Relaxed structures from a DFT study of gaseous AlH(tBu); name: (tert-butyl)hydridoaluminium

They can include metastable forms and fragments. An ion may have rearranged or come apart. Learned potentials proposed many of the starting structures.

The neutral form of AlH(tBu) (1 Al, 4 C and 10 H atoms, doublet), relaxed in ωB97X-D3(BJ):
15
pbc="F F F"
Al -1.394 -0.137 1.66
H -0.957 0.849 2.863
C -0.164 1.354 -0.422
C -0.189 -0.103 0.07
C 1.209 -0.497 0.578
C -0.618 -1.035 -1.067
H 0.139 2.056 0.375
H -1.148 1.68 -0.802
H 0.558 1.473 -1.252
H 1.549 0.153 1.403
H 1.957 -0.412 -0.233
H 1.24 -1.541 0.937
H -0.649 -2.089 -0.743
H -1.62 -0.78 -1.45
H 0.088 -0.971 -1.917

The cation of AlH(tBu) (1 Al, 4 C and 10 H atoms, charge +1, singlet), relaxed in ωB97X-D3(BJ):
15
pbc="F F F"
Al -1.175 0.051 1.685
H -2.067 0.103 2.969
C -0.029 1.422 -0.508
C -0.065 -0.001 0.091
C 1.351 -0.454 0.505
C -0.689 -0.998 -0.907
H 0.412 2.162 0.18
H -1.026 1.778 -0.816
H 0.602 1.406 -1.414
H 1.827 0.237 1.22
H 1.99 -0.479 -0.394
H 1.362 -1.468 0.937
H -0.729 -2.026 -0.51
H -1.703 -0.704 -1.223
H -0.062 -1.026 -1.815

The anion of AlH(tBu) (1 Al, 4 C and 10 H atoms, charge -1, singlet), relaxed in ωB97X-D3(BJ):
15
pbc="F F F"
Al -0.236 0.289 -2.257
H -1.148 -1.142 -2.387
C -1.333 0.105 0.475
C 0.039 0.124 -0.203
C 0.859 1.293 0.348
C 0.772 -1.188 0.086
H -1.934 -0.756 0.135
H -1.913 1.021 0.25
H -1.251 0.044 1.586
H 1.013 1.213 1.449
H 1.856 1.347 -0.125
H 0.365 2.262 0.151
H 0.976 -1.324 1.174
H 1.752 -1.23 -0.427
H 0.185 -2.057 -0.256
